Relaxed structures: In0.9375Ga0.0625P/GaAs0.25P0.75 on GaAs(001)

Each layer is strained to the substrate's lattice, and an alloy is one quasirandom cell.

A superlattice of the two layers (As6Ga25In23P42), relaxed in r2SCAN:
96
Lattice="7.9917 0 0 0 7.9917 0 0 0 34.2483" pbc="T T T"
In 3.989 0.009 0.726
In 4.004 3.987 0.748
In 7.985 4.024 0.792
In 0.008 7.961 0.769
P 2.011 0.011 2.292
P 5.982 0.001 2.269
P 2.011 3.985 2.295
P 5.981 3.995 2.298
In 5.994 1.99 3.814
In 2.011 5.994 3.81
In 5.982 6.002 3.807
In 1.999 1.997 3.855
P 3.999 5.996 5.344
P 7.989 5.996 5.321
P 4.019 1.996 5.375
P 7.969 1.996 5.371
In 4.023 4.014 6.888
In 7.965 4.02 6.878
In 4.022 7.975 6.891
In 7.966 7.969 6.881
P 1.996 0.001 8.368
P 1.996 3.996 8.367
P 5.996 4.096 8.469
P 5.997 7.892 8.469
In 1.997 1.997 9.886
In 5.995 1.999 9.889
In 1.998 5.995 9.886
Ga 5.994 5.995 9.887
P 4.095 5.997 11.306
P 7.893 5.997 11.306
P 0.002 1.996 11.406
P 3.994 1.996 11.407
In 4.01 4.024 12.887
In 7.978 4.023 12.884
In 4.017 7.966 12.896
In 7.97 7.967 12.893
P 1.996 4.019 14.406
P 5.996 4 14.424
P 1.996 7.97 14.407
P 5.996 7.989 14.45
In 1.997 1.998 15.926
In 5.994 2.012 15.955
In 1.991 5.995 15.966
In 6.001 5.981 15.959
P 0.002 2.008 17.492
P 3.992 2.007 17.487
P 4.002 5.985 17.489
P 7.985 5.986 17.514
Ga 7.947 0.007 18.783
Ga -0.001 3.99 18.82
Ga 3.996 4.001 18.8
Ga 4.037 7.987 18.764
P 5.982 -0.001 20.125
P 2.008 3.999 20.128
P 5.984 3.997 20.125
As 2.006 7.99 20.127
Ga 5.946 2.001 21.433
Ga 5.989 5.991 21.448
Ga 2.046 2.044 21.467
Ga 2.001 5.95 21.484
P 4.003 2.005 22.806
As 7.985 2.004 22.799
P 4.002 5.986 22.779
P 7.984 5.986 22.775
Ga 4.003 4.01 24.112
Ga 7.985 4.051 24.142
Ga 0 7.935 24.131
Ga 3.996 7.977 24.101
P 2.003 4.019 25.432
P 5.988 4.019 25.43
P 2.003 7.968 25.43
P 5.988 7.968 25.428
Ga 1.997 1.996 26.705
Ga 5.995 2.003 26.693
Ga 2.004 5.994 26.783
Ga 5.988 5.987 26.773
As 4.003 2.003 28.098
As 7.984 2.003 28.1
P 4.003 5.987 28.091
P 7.984 5.987 28.093
Ga 4.041 7.934 29.432
Ga 7.946 7.94 29.442
Ga 7.988 4.045 29.471
Ga 4 4.053 29.461
P 2.006 4.024 30.778
P 5.987 4.022 30.783
As 2.005 7.966 30.786
P 5.987 7.965 30.788
Ga 2.044 2.047 32.096
Ga 5.95 2.001 32.065
Ga 5.993 5.989 32.141
Ga 1.999 5.947 32.173
P 4.004 2.009 33.42
As 7.986 2.008 33.424
P 4.001 5.983 33.454
P 7.986 5.982 33.455
